Relaxed point defects in Ga2BeSiN4 (I-4)

Each is one defect in a periodic cell, named by the atoms that it adds and removes. Nearby atoms may have rearranged, and its site needn't be the most stable one. Unless it was free, the lattice is the bulk crystal's, which may come from another functional.

One Si vacancy (Be10Ga20N40Si9, charge -3, atomic moments summing to 0.7 μB), loosely relaxed in r2SCAN:
79
Lattice="4.2894 0 8.4705 -8.5788 4.2894 0 -4.2894 -8.5788 0" pbc="T T T"
Ga -8.57 -4.274 0.004
Ga -4.293 -4.311 0.025
Si -10.724 -2.143 0.001
Si -6.437 -2.148 -0.001
Ga -0.011 0.004 0.019
N -9.772 -5.38 1.012
N -11.628 -3.199 1.035
N -9.801 -1.084 1.047
N -5.505 -1.091 1.041
N -1.232 -1.102 1.034
N -7.355 1.07 1.03
N -3.107 1.091 0.999
N -5.513 -5.369 1.053
N -7.367 -3.184 1.07
N -3.061 -3.213 1.054
Be -10.723 -4.317 2.114
Be -6.439 -4.304 2.126
Be -2.143 -4.294 2.134
Ga -8.595 -2.138 2.138
Ga -4.28 -2.145 2.119
Be -6.425 0.011 2.115
Be -2.146 0.019 2.105
Ga -4.287 2.142 2.12
Ga -4.298 -6.498 2.161
Ga 0.011 -2.097 2.15
N -1.203 0.995 3.019
N -7.383 3.28 3.016
N -7.541 -5.198 3.194
N -3.235 -5.213 3.178
N -9.637 -3.354 3.192
N -5.35 -3.368 3.182
N -1.052 -3.373 3.175
N -7.515 -0.917 3.183
N -3.237 -0.937 3.182
N -5.332 0.908 3.189
Si -8.597 -4.29 4.239
Si -4.288 -4.301 4.232
Si 0.002 -4.279 4.234
Ga -6.434 -2.146 4.234
Si -4.274 -0.002 4.232
Ga -2.09 2.09 4.207
Ga -6.485 2.201 4.21
Ga -2.215 -6.488 4.277
Ga -2.082 -2.098 4.259
N -5.23 -5.33 5.285
N -0.907 -5.334 5.277
N -7.661 -3.226 5.288
N -3.377 -3.242 5.273
N 0.939 -3.244 5.282
N -5.208 -1.064 5.284
N -3.366 1.054 5.29
N -5.217 3.235 5.299
N -3.324 -7.382 5.441
N -0.983 -1.221 5.448
Ga -6.44 -4.295 6.35
Ga -2.138 -4.284 6.338
Be -4.272 -2.151 6.346
Ga -6.43 0.005 6.339
Ga -2.078 -0.016 6.298
Ga 2.073 0.023 6.312
Be -4.288 2.144 6.341
Be -4.267 -6.423 6.36
Be -0.015 -6.432 6.355
Be -0.017 -2.159 6.363
N -1.073 -7.352 7.443
N -5.379 -3.06 7.416
N -7.481 -1.216 7.421
N -3.212 -1.232 7.432
N 1.093 -1.248 7.432
N -5.376 1.212 7.418
N -1.105 1.234 7.417
N -3.209 3.072 7.428
N -3.189 -5.457 7.452
N -1.09 -3.106 7.468
Ga -0.009 0 8.422
Si -2.143 -6.423 8.469
Si 2.148 -2.151 8.469
Ga -4.275 -0.001 8.465
Si -2.146 2.138 8.468

One interstitial N atom (Be10Ga20N41Si10, charge +1), loosely relaxed in r2SCAN:
81
Lattice="4.2894 0 8.4705 -8.5788 4.2894 0 -4.2894 -8.5788 0" pbc="T T T"
Ga -8.571 -4.294 -0.001
Si -10.704 -2.166 0.008
Si -6.429 2.154 0.001
N -3.282 -3.01 0.779
N -7.328 -3.211 1.037
N -5.519 -1.059 1.011
N -1.217 -1.043 1.031
N -3.07 1.086 1.045
N -9.793 -5.372 1.052
N -5.511 -5.396 1.056
N -11.631 -3.202 1.056
N -9.735 -1.145 1.054
N -7.36 1.099 1.056
N -2.189 -3.476 1.31
Ga -4.268 -6.444 2.125
Be -10.709 -4.298 2.121
Be -6.422 -4.307 2.114
Ga -8.505 -2.183 2.149
Ga -0.012 -2.144 2.119
Be -6.434 0.026 2.119
Be -2.136 0.012 2.096
Ga -4.282 2.148 2.115
Ga -4.425 -2.07 2.173
Be -1.948 -4.505 2.44
N -7.5 -5.208 3.172
N -3.206 -5.25 3.237
N -9.611 -3.371 3.188
N -5.332 -3.392 3.186
N -7.483 -0.928 3.206
N -3.228 -0.945 3.162
N 1.064 -0.921 3.183
N -5.335 0.92 3.181
N -1.051 0.922 3.175
N -0.976 -3.367 3.318
Ga -6.419 -6.434 4.223
Si -8.548 -4.293 4.23
Si -4.274 0.004 4.229
Si 0.011 0.006 4.226
Ga -6.415 2.156 4.232
Ga -2.109 -6.473 4.275
Si -4.272 -4.301 4.252
Ga -6.413 -2.156 4.267
Ga -2.136 -2.137 4.263
Si -8.505 -0.016 4.305
N -3.366 -7.51 5.278
N -5.206 -5.35 5.283
N -0.889 -5.362 5.315
N -7.634 -3.235 5.292
N -3.365 -3.227 5.285
N 0.973 -3.224 5.317
N -5.186 -1.061 5.286
N -0.914 -1.042 5.279
N -3.35 1.061 5.266
N -5.186 3.242 5.269
Be -4.287 -6.434 6.347
Ga -2.159 -4.299 6.327
Be 0.029 -2.115 6.327
Ga -2.136 0.013 6.345
Ga 2.181 0.043 6.31
Be -4.261 2.155 6.321
Ga -6.417 -4.297 6.357
Be -8.557 -2.161 6.355
Be -4.277 -2.139 6.356
Ga -6.389 0.005 6.353
N 1.119 -1.146 7.344
N -1.063 -7.336 7.415
N -3.194 -5.514 7.419
N -5.364 -3.064 7.419
N -1.099 -3.047 7.377
N -7.458 -1.204 7.447
N -3.201 -1.209 7.411
N -5.34 1.25 7.364
N -1.09 1.237 7.414
N -3.191 3.074 7.418
Ga -0.14 -4.373 8.35
Si -2.152 -2.135 8.446
Si 2.216 -2.044 8.351
Ga 0.016 0.023 8.434
Si -2.149 -6.451 8.464
Ga -8.554 -4.269 8.461
Ga -4.279 0.03 8.467

One interstitial N atom (Be10Ga20N41Si10, charge +3), loosely relaxed in r2SCAN:
81
Lattice="4.2894 0 8.4705 -8.5788 4.2894 0 -4.2894 -8.5788 0" pbc="T T T"
Si -6.475 -6.487 0.002
Ga -8.567 -4.298 0.003
Si -10.679 -2.138 0.009
N -7.325 -3.212 1.037
N -2.5 -3.204 1.024
N -5.524 -1.069 1.01
N -1.14 -1.033 1.036
N -9.782 -5.374 1.051
N -5.553 -5.44 1.066
N -11.594 -3.171 1.067
N -9.752 -1.065 1.065
N -7.332 1.099 1.056
N -3.08 1.051 1.056
N -3.621 -3.397 1.202
Ga -4.27 -6.45 2.123
Be -10.684 -4.295 2.124
Be -6.45 -4.313 2.121
Ga -8.504 -2.18 2.142
Be -2.13 0.027 2.112
Be -6.448 0.055 2.139
Ga -4.282 2.144 2.121
Ga -8.519 2.162 2.131
Be -1.878 -4.537 2.372
Ga -4.576 -1.916 2.356
N -7.503 -5.217 3.18
N -3.198 -5.207 3.183
N -9.602 -3.367 3.188
N -5.38 -3.377 3.226
N -1.014 -3.365 3.206
N -7.491 -0.919 3.201
N -3.214 -0.916 3.186
N 1.09 -0.913 3.191
N -5.328 0.917 3.193
N -1.042 0.918 3.178
Ga -6.397 -6.422 4.22
Si -8.548 -4.301 4.23
Si -4.271 -4.286 4.244
Ga -2.123 -2.135 4.248
Si 0.013 -0.005 4.225
Ga -6.405 2.155 4.235
Ga -2.115 -6.47 4.253
Ga -6.46 -2.134 4.322
Si -8.529 0.001 4.269
Si -4.261 0.038 4.265
N -3.364 -7.516 5.277
N -5.181 -5.345 5.278
N -0.902 -5.349 5.291
N -7.647 -3.248 5.309
N -3.36 -3.213 5.27
N 0.957 -3.221 5.298
N -0.897 -1.062 5.284
N -5.185 -1.047 5.293
N -3.316 1.075 5.28
N -5.181 3.231 5.286
Be -4.281 -6.439 6.349
Ga -2.193 -4.312 6.301
Be -8.565 -2.178 6.325
Be 0.03 -2.154 6.32
Ga -6.397 0.018 6.342
Ga -2.111 0.005 6.348
Ga 2.179 0.045 6.295
Be -4.182 2.175 6.288
Ga -6.386 -4.289 6.354
Be -4.268 -2.135 6.355
N -1.074 -7.348 7.42
N -3.196 -5.523 7.419
N -1.079 -3.07 7.389
N -5.346 -3.048 7.428
N -7.442 -1.209 7.421
N -3.176 -1.227 7.406
N 1.132 -1.225 7.412
N -5.273 1.217 7.371
N -1.063 1.221 7.416
N -3.164 3.078 7.418
Ga -0.267 -4.55 8.218
Si 2.45 -1.902 8.23
Ga -8.47 -4.211 8.443
Si -2.144 -2.156 8.449
Ga -4.207 -0.003 8.469
Ga 0.011 0.003 8.457
Si -2.11 2.148 8.468

One interstitial N atom (Be10Ga20N41Si10, charge -1), loosely relaxed in r2SCAN:
81
Lattice="4.2894 0 8.4705 -8.5788 4.2894 0 -4.2894 -8.5788 0" pbc="T T T"
Si -10.671 -2.161 0.015
Ga -8.576 0.015 0.033
Si -6.427 2.148 -0.001
Si -2.146 -2.137 0.081
N -3.568 -3.037 0.618
N -9.782 -5.375 1.045
N -5.522 -5.431 1.036
N -7.313 -3.227 1.038
N -5.565 -1.036 1.032
N -1.17 -0.965 1.031
N -3.085 1.084 1.033
N -11.603 -3.202 1.054
N -9.72 -1.156 1.075
N -7.358 1.115 1.062
N -2.423 -3.091 1.6
Ga -4.253 -6.438 2.108
Be -10.701 -4.298 2.122
Be -6.4 -4.31 2.096
Ga -8.503 -2.181 2.139
Ga -4.316 -2.11 2.103
Ga -0.033 -2.127 2.112
Be -6.436 0.02 2.117
Be -2.125 0.03 2.101
Ga -4.282 2.137 2.114
Be -1.941 -4.405 2.285
N -3.184 -5.259 3.208
N -7.497 -5.222 3.175
N -9.597 -3.386 3.192
N -5.318 -3.389 3.161
N -7.462 -0.95 3.218
N -3.238 -0.872 3.175
N 1.076 -0.913 3.193
N -5.347 0.938 3.194
N -1.038 0.939 3.183
N -0.893 -3.388 3.314
Ga -6.416 -6.44 4.235
Si -8.543 -4.308 4.235
Si -4.258 -4.304 4.202
Ga -6.376 -2.167 4.249
Ga -2.127 -2.158 4.154
Si -4.282 0.02 4.24
Si 0.014 0.007 4.231
Ga -2.099 -6.464 4.253
Si -8.475 -0.024 4.311
Ga -6.429 2.153 4.251
N -3.365 -3.223 5.231
N -3.349 -7.518 5.279
N -0.875 -5.373 5.31
N -5.188 -5.348 5.267
N -7.616 -3.253 5.278
N -5.184 -1.052 5.295
N -0.917 -1.049 5.262
N -3.362 1.074 5.293
N -5.182 3.232 5.285
N 0.995 -3.242 5.352
Be -4.28 -6.445 6.338
Ga -2.172 -4.294 6.285
Be -8.537 -2.179 6.343
Be -4.261 -2.142 6.341
Ga -2.14 -0.009 6.34
Ga 2.172 0.01 6.342
Ga -6.394 -4.301 6.351
Be 0.028 -2.136 6.36
Ga -6.377 0.009 6.414
Be -4.279 2.149 6.374
N -1.159 -3.062 7.326
N -1.061 -7.338 7.398
N -3.192 -5.524 7.398
N -5.337 -3.08 7.414
N -7.443 -1.275 7.41
N -3.21 -1.209 7.416
N 1.134 -1.158 7.392
N -1.091 1.229 7.408
N -3.179 3.081 7.418
N -5.36 1.242 7.463
Ga -0.138 -4.418 8.299
Si -2.14 -2.14 8.447
Ga -0.002 -0.013 8.445
Si -2.153 -6.467 8.452
Ga -8.542 -4.253 8.455
Ga -4.258 -4.303 8.465

One interstitial N atom (Be10Ga20N41Si10, charge -3), loosely relaxed in r2SCAN:
81
Lattice="4.2894 0 8.4705 -8.5788 4.2894 0 -4.2894 -8.5788 0" pbc="T T T"
Ga -8.576 0.066 0.016
Si -6.363 2.171 -0.001
Si -2.008 -2.273 0.133
N -5.54 -5.41 1.047
N -9.762 -5.292 1.034
N -11.687 -3.247 1.036
N -7.314 -3.21 1.045
N -3.331 -3.196 1.009
N -9.778 -1.351 1.019
N -5.527 -1.079 1.046
N -1.289 -0.853 1.049
N -9.613 1.025 1.109
N -7.083 1.122 1.073
N -3.132 1.131 1.052
Be -2.015 -4.157 1.986
Ga -4.277 -6.437 2.103
Be -10.731 -4.283 2.107
Be -6.429 -4.301 2.109
Ga -8.559 -2.164 2.121
Ga -0.024 -2.165 2.097
Ga -4.341 -2.144 2.126
Be -6.401 0.03 2.113
Be -2.159 0.056 2.103
Ga -4.335 2.17 2.117
N -7.527 -5.205 3.184
N -3.249 -5.228 3.197
N -9.635 -3.373 3.192
N -5.384 -3.378 3.209
N -7.534 -0.908 3.207
N -3.253 -0.919 3.194
N 1.057 -0.928 3.198
N -5.333 0.937 3.229
N -1.055 0.939 3.198
N -1.094 -3.344 3.483
Ga -6.43 -6.433 4.218
Ga -2.14 -6.43 4.225
Si -8.587 -4.281 4.23
Si -4.296 -4.297 4.224
Ga -6.449 -2.139 4.246
Si -4.286 0.001 4.25
Si 0.003 0.004 4.236
Si -0.012 -4.289 4.309
Ga -2.168 -2.107 4.304
Ga -6.451 2.134 4.272
N -3.351 -7.522 5.278
N -5.218 -5.36 5.274
N -0.914 -5.402 5.327
N -7.662 -3.241 5.285
N -3.42 -3.234 5.299
N 0.934 -3.249 5.328
N -5.208 -1.078 5.275
N -0.915 -1.016 5.317
N -3.337 1.059 5.264
N -5.207 3.255 5.262
Be -4.271 -6.443 6.331
Ga -6.443 -4.319 6.332
Ga -2.155 -4.29 6.311
Be -4.292 2.138 6.297
Be -0.017 -6.458 6.364
Be -4.307 -2.15 6.354
Be 0.029 -2.148 6.383
Ga -6.422 -0.018 6.365
Ga -2.135 0.032 6.378
Ga 2.13 -0.041 6.376
N -5.37 1.264 7.174
N -1.113 -7.347 7.398
N -3.203 -5.501 7.403
N -5.391 -3.104 7.361
N -1.126 -3.068 7.374
N -7.499 -1.258 7.422
N 1.115 -1.259 7.447
N -3.201 -1.212 7.418
N -1.036 1.248 7.389
N -3.188 3.059 7.418
Ga -0.062 -4.313 8.437
Ga -4.264 -4.248 8.447
Si -2.171 -6.446 8.462
Si -6.442 -2.225 8.457
Si -2.138 -2.135 8.458
Ga 0.022 -0.034 8.46
Ga 4.256 -0.007 8.459

One interstitial N atom (Be10Ga20N41Si10, charge +2, atomic moments summing to 0.7 μB), loosely relaxed in r2SCAN:
81
Lattice="4.2894 0 8.4705 -8.5788 4.2894 0 -4.2894 -8.5788 0" pbc="T T T"
Si -10.671 -2.144 0.016
N -7.327 -3.216 1.04
N -5.54 -1.059 1.009
N -1.135 -1.031 1.048
N -9.775 -5.374 1.051
N -5.556 -5.442 1.057
N -11.599 -3.18 1.063
N -2.511 -3.196 1.064
N -9.728 -1.088 1.056
N -7.327 1.1 1.052
N -3.08 1.051 1.059
N -3.695 -3.359 1.161
Ga -4.261 -6.436 2.12
Be -10.68 -4.291 2.125
Be -6.448 -4.311 2.119
Ga -8.512 -2.171 2.138
Be -6.445 0.046 2.13
Be -2.122 0.02 2.112
Ga -4.279 2.142 2.125
Ga -8.512 2.163 2.133
Be -1.904 -4.425 2.272
Ga -4.567 -1.947 2.318
N -7.502 -5.216 3.183
N -3.184 -5.19 3.172
N -9.601 -3.367 3.19
N -5.389 -3.374 3.234
N -0.987 -3.357 3.221
N -7.487 -0.919 3.204
N -3.223 -0.927 3.18
N 1.099 -0.91 3.192
N -5.33 0.917 3.194
N -1.032 0.92 3.179
Ga -6.401 -6.429 4.219
Ga -2.113 -6.448 4.237
Si -8.55 -4.298 4.235
Si -4.267 -4.289 4.234
Ga -2.114 -2.14 4.242
Si 0.027 0.001 4.229
Ga -6.401 2.155 4.243
Ga -6.457 -2.133 4.319
Si -8.531 -0.004 4.271
Si -4.26 0.031 4.258
N -3.346 -7.516 5.279
N -5.177 -5.354 5.271
N -0.899 -5.353 5.299
N -7.646 -3.245 5.313
N -3.36 -3.214 5.263
N 0.963 -3.227 5.301
N -0.889 -1.06 5.279
N -5.183 -1.045 5.297
N -3.32 1.071 5.28
N -5.18 3.233 5.291
Be -4.273 -6.444 6.345
Ga -6.382 -4.295 6.35
Ga -2.191 -4.31 6.298
Be -8.565 -2.174 6.335
Be 0.031 -2.16 6.327
Ga -2.107 0.003 6.34
Ga 2.175 0.025 6.323
Be -4.202 2.165 6.309
Be -4.265 -2.135 6.351
Ga -6.394 0.02 6.356
N -1.071 -7.351 7.422
N -3.196 -5.526 7.415
N -5.347 -3.052 7.418
N -1.099 -3.07 7.366
N -7.448 -1.209 7.436
N -3.173 -1.224 7.4
N 1.131 -1.24 7.429
N -5.273 1.224 7.379
N -1.062 1.217 7.413
N -3.157 3.076 7.415
Ga -0.253 -4.509 8.244
Si 2.396 -1.975 8.313
Ga -8.487 -4.232 8.448
Si -2.15 -2.161 8.444
Si -2.184 -6.49 8.469
Ga -4.274 -4.296 8.468
Ga -4.21 -0.005 8.469
Ga 0.015 -0.004 8.458
Si -2.106 2.15 8.466

One interstitial N atom (Be10Ga20N41Si10, charge -2, atomic moments summing to 0.8 μB), loosely relaxed in r2SCAN:
81
Lattice="4.2894 0 8.4705 -8.5788 4.2894 0 -4.2894 -8.5788 0" pbc="T T T"
Ga -0.014 -0.025 0.005
Si -6.361 2.171 -0.001
Si -2.07 -2.285 0.084
N -5.545 -5.408 1.049
N -9.757 -5.313 1.04
N -11.666 -3.228 1.04
N -7.331 -3.196 1.043
N -3.363 -3.192 1.003
N -9.788 -1.242 1.01
N -5.537 -1.069 1.043
N -1.102 -3.287 1.109
N -1.257 -0.966 1.067
N -7.134 1.122 1.068
N -3.102 1.096 1.056
Be -2.093 -4.151 2.042
Ga -4.278 -6.43 2.105
Be -10.718 -4.283 2.112
Be -6.436 -4.295 2.112
Ga -8.567 -2.134 2.11
Ga -4.359 -2.135 2.129
Be -6.402 0.026 2.114
Be -2.149 0.012 2.12
Ga -8.56 2.086 2.136
Ga -4.31 2.155 2.117
N -7.524 -5.205 3.182
N -3.248 -5.214 3.197
N -9.629 -3.359 3.18
N -5.387 -3.375 3.209
N -7.535 -0.901 3.204
N -3.248 -0.925 3.193
N 1.071 -0.927 3.197
N -5.333 0.932 3.216
N -1.049 0.929 3.188
N -1.073 -3.326 3.455
Ga -6.424 -6.433 4.216
Ga -2.141 -6.427 4.225
Si -8.583 -4.278 4.225
Si -4.301 -4.289 4.229
Ga -6.451 -2.138 4.244
Si -4.284 -0.001 4.245
Si 0.011 0.003 4.234
Si -0.006 -4.288 4.31
Ga -2.167 -2.106 4.308
Ga -6.436 2.134 4.271
N -3.348 -7.523 5.279
N -5.215 -5.358 5.278
N -0.919 -5.392 5.323
N -7.662 -3.237 5.286
N -3.413 -3.232 5.3
N 0.939 -3.245 5.324
N -5.208 -1.076 5.272
N -0.907 -1.02 5.313
N -3.338 1.06 5.261
N -5.203 3.256 5.262
Be -4.271 -6.444 6.337
Ga -6.438 -4.308 6.338
Ga -2.164 -4.295 6.32
Be -4.282 2.143 6.295
Be -0.014 -6.462 6.365
Be -4.304 -2.144 6.352
Be 0.023 -2.15 6.374
Ga -6.424 -0.024 6.352
Ga -2.124 0.033 6.364
Ga 2.137 -0.038 6.372
N -5.365 1.252 7.194
N -1.102 -7.368 7.42
N -3.202 -5.513 7.412
N -5.386 -3.087 7.382
N -1.134 -3.063 7.37
N 1.114 -1.261 7.442
N -7.506 -1.247 7.416
N -3.198 -1.203 7.408
N -1.038 1.239 7.401
N -3.182 3.057 7.421
Ga -0.085 -4.315 8.428
Ga -4.244 0.098 8.448
Si -2.164 -6.456 8.468
Ga -4.264 -4.257 8.453
Si -6.446 -2.188 8.452
Si -2.144 -2.13 8.454
Ga 0.023 -0.038 8.463

One interstitial Be atom (Be11Ga20N40Si10, charge +2), loosely relaxed in r2SCAN:
81
Lattice="4.2894 0 8.4705 -8.5788 4.2894 0 -4.2894 -8.5788 0" pbc="T T T"
Si -6.402 -6.417 0.012
Ga -8.584 -4.292 0.004
Si -2.169 -2.161 0.01
Ga -8.573 0.005 0.002
Si -6.433 2.144 0.002
N -9.794 -5.383 1.049
N -11.63 -3.242 1.025
N -7.35 -3.197 1.049
N -9.808 -1.091 1.048
N -5.524 -1.047 1.027
N -5.396 -5.323 1.085
N -3.173 -3.258 1.088
N -1.252 -1.113 1.064
N -7.362 1.094 1.052
N -3.03 1.113 1.064
Be -4.293 -4.291 2.037
Ga -4.271 -6.621 2.119
Be -10.706 -4.318 2.112
Be -6.538 -4.278 2.122
Be -2.041 -4.305 2.122
Ga -8.58 -2.145 2.116
Ga -4.301 -1.96 2.116
Be -6.447 0.026 2.113
Be -2.14 0 2.126
Ga -8.571 2.148 2.121
Ga -4.292 2.141 2.118
N -3.305 -5.186 3.138
N -5.274 -3.398 3.133
N -7.521 -5.209 3.184
N -9.639 -3.369 3.176
N -1.057 -3.372 3.185
N -7.516 -0.924 3.175
N -3.21 -0.892 3.203
N 1.055 -0.918 3.189
N -5.343 0.923 3.188
N -1.072 0.901 3.215
Ga -2.136 -6.455 4.235
Si -8.585 -4.293 4.235
Ga -6.439 -2.135 4.228
Ga -2.131 -2.139 4.24
Si -8.57 -0.002 4.233
Si -4.283 0.021 4.247
Ga -6.431 2.15 4.236
Si -4.293 -4.291 4.336
Si 0.004 -0.015 4.256
Ga -2.154 2.146 4.253
N -3.366 -7.511 5.287
N -5.219 -5.349 5.312
N -0.936 -5.35 5.268
N -7.638 -3.238 5.261
N -3.36 -3.221 5.293
N 0.924 -3.235 5.284
N -5.196 -1.076 5.261
N -0.924 -1.058 5.294
N -3.371 1.065 5.301
N -5.214 3.237 5.293
Ga -2.156 -4.295 6.339
Be -8.568 -2.169 6.324
Be -0.002 -2.128 6.334
Ga -6.401 -0.002 6.316
Be -4.282 -6.442 6.376
Ga -6.451 -4.288 6.374
Be -4.287 -2.138 6.365
Ga -2.145 0.005 6.362
Ga 2.148 0.002 6.366
Be -4.293 2.147 6.362
N -1.069 -7.346 7.433
N -3.172 -5.498 7.448
N -5.368 -3.07 7.418
N -1.108 -3.044 7.38
N -7.463 -1.248 7.368
N -3.21 -1.218 7.423
N 1.076 -1.229 7.437
N -5.405 1.206 7.442
N -1.082 1.234 7.419
N -3.208 3.056 7.422
Ga 0.011 -4.289 8.229
Si -6.425 -2.157 8.458
Si -2.15 -2.131 8.461
Ga 0.016 0.04 8.454
Ga -4.305 4.249 8.456

One interstitial Ga atom (Be10Ga21N40Si10, charge +3), relaxed in r2SCAN:
81
Lattice="4.2894 0 8.4705 -8.5788 4.2894 0 -4.2894 -8.5788 0" pbc="T T T"
Ga -8.562 0.019 0.003
Si -6.434 2.145 0.006
N -5.454 -5.416 1.024
N -11.611 -3.25 1.016
N -3.111 -3.167 1.031
N -5.544 -1.037 1.018
N -9.791 -5.387 1.054
N -7.36 -3.206 1.053
N -9.798 -1.081 1.054
N -1.235 -1.089 1.057
N -7.364 1.101 1.06
N -3.048 1.087 1.053
Ga -4.287 -4.291 1.936
Ga -4.267 -6.731 2.136
Be -10.69 -4.328 2.118
Be -6.651 -4.283 2.137
Be -1.924 -4.293 2.139
Ga -8.578 -2.144 2.127
Ga -4.306 -1.849 2.131
Be -6.461 0.038 2.12
Be -2.139 -0.001 2.122
Ga -4.3 2.122 2.111
Ga -8.564 2.168 2.12
N -7.535 -5.225 3.188
N -3.277 -5.235 3.224
N -9.63 -3.375 3.179
N -5.309 -3.351 3.214
N -1.041 -3.357 3.199
N -7.525 -0.914 3.183
N -3.192 -0.872 3.227
N 1.059 -0.912 3.196
N -5.346 0.915 3.191
N -1.09 0.878 3.239
Si -8.588 -4.305 4.24
Si -8.565 0.007 4.249
Ga -6.431 2.148 4.236
Ga -2.109 -6.491 4.272
Ga -6.467 -2.098 4.268
Ga -2.131 -2.138 4.252
Si -4.281 0.036 4.261
Si 0.004 -0.027 4.273
Ga -2.159 2.145 4.26
Si -4.302 -4.291 4.402
N -3.373 -7.517 5.295
N -5.235 -5.36 5.335
N -0.928 -5.346 5.285
N -7.642 -3.246 5.264
N -3.361 -3.208 5.312
N 0.929 -3.233 5.302
N -5.183 -1.07 5.27
N -0.93 -1.061 5.304
N -3.369 1.073 5.31
N -5.212 3.228 5.291
Ga -2.182 -4.307 6.335
Be -8.567 -2.193 6.311
Be -0.001 -2.109 6.323
Ga -6.364 0.017 6.311
Ga 2.148 -0.01 6.347
Be -4.296 -6.453 6.38
Ga -6.457 -4.285 6.386
Be -4.286 -2.13 6.379
Ga -2.152 0.005 6.367
Be -4.281 2.151 6.36
N -7.429 -1.267 7.344
N -1.069 -7.361 7.406
N -3.193 -5.514 7.434
N -5.363 -3.069 7.423
N -1.137 -3.026 7.362
N -3.216 -1.215 7.43
N 1.075 -1.219 7.417
N -5.38 1.222 7.433
N -1.094 1.232 7.419
N -3.204 3.055 7.422
Ga 0.014 -4.29 8.034
Si -2.147 -6.471 8.439
Si 2.157 -2.111 8.44
Ga 0.003 0.036 8.432
Ga -4.294 4.253 8.436
Ga -4.304 -4.303 8.469
Si -6.407 -2.155 8.466
Si -2.169 -2.131 8.468

One interstitial Ga atom (Be10Ga21N40Si10, charge +1), loosely relaxed in r2SCAN:
81
Lattice="4.2894 0 8.4705 -8.5788 4.2894 0 -4.2894 -8.5788 0" pbc="T T T"
Si -10.83 -2.247 0.002
N -5.515 -5.383 1.043
N -9.701 -5.259 1.035
N -11.766 -3.343 1.013
N -3.078 -3.287 1.033
N -7.344 -3.142 1.046
N -5.479 -1.065 1.042
N -1.236 -1.107 1.043
N -3.055 1.1 1.05
N -7.088 1.258 1.062
N -10.222 -1.409 1.352
Ga -9.621 0.316 1.585
Be -2.909 -4.767 1.925
Ga -4.408 -6.599 2.096
Be -10.684 -4.263 2.124
Be -6.432 -4.275 2.119
Ga -8.597 -2.189 2.147
Ga -4.298 -2.141 2.12
Be -2.169 -0.025 2.119
Be -6.366 0.061 2.107
Ga -4.271 2.182 2.112
Ga -8.394 2.324 2.087
N -7.533 -0.875 3.143
N -7.498 -5.19 3.189
N -9.627 -3.376 3.22
N -5.361 -3.349 3.178
N -3.238 -0.934 3.173
N 1.139 -0.855 3.24
N -1.106 0.857 3.225
N -5.311 0.951 3.199
N -3.433 -5.327 3.279
N -0.899 -3.207 3.291
Ga -6.432 -6.418 4.245
Ga -2.149 -6.439 4.231
Si -8.56 -4.276 4.24
Ga -6.441 -2.111 4.213
Ga -2.148 -2.113 4.248
Si -4.272 0.01 4.231
Si -4.361 -4.274 4.276
Si -8.521 0.032 4.281
Si 0.018 0.005 4.264
Ga -6.392 2.151 4.275
N -3.37 -7.499 5.297
N -5.249 -5.324 5.324
N -0.927 -5.319 5.257
N -7.65 -3.194 5.27
N -3.381 -3.216 5.271
N 0.973 -3.233 5.332
N -5.202 -1.052 5.267
N -0.894 -1.063 5.298
N -3.342 1.057 5.275
N -5.181 3.263 5.288
Be -4.264 -6.405 6.342
Ga -2.154 -4.269 6.317
Ga -6.442 -4.241 6.346
Be -8.592 -2.142 6.32
Ga -2.072 0.044 6.324
Ga 2.134 0.002 6.333
Be -4.251 2.187 6.283
Be -4.295 -2.103 6.351
Be 0.02 -2.141 6.359
Ga -6.39 -0.022 6.368
N -5.351 1.305 7.284
N -1.106 -7.349 7.388
N -3.184 -5.477 7.406
N -5.38 -3.02 7.427
N -1.103 -3.041 7.402
N -7.504 -1.239 7.407
N -3.17 -1.167 7.402
N 1.091 -1.228 7.432
N -1.02 1.263 7.394
N -3.162 3.079 7.391
Ga -4.006 0.305 8.289
Si -2.155 -6.431 8.447
Ga -0.078 -4.322 8.366
Ga -4.232 -4.217 8.44
Si 2.177 -2.16 8.422
Si -2 2.267 8.433
Ga -4.35 4.23 8.386
Si -2.132 -2.096 8.469
Ga 0.021 0.025 8.466
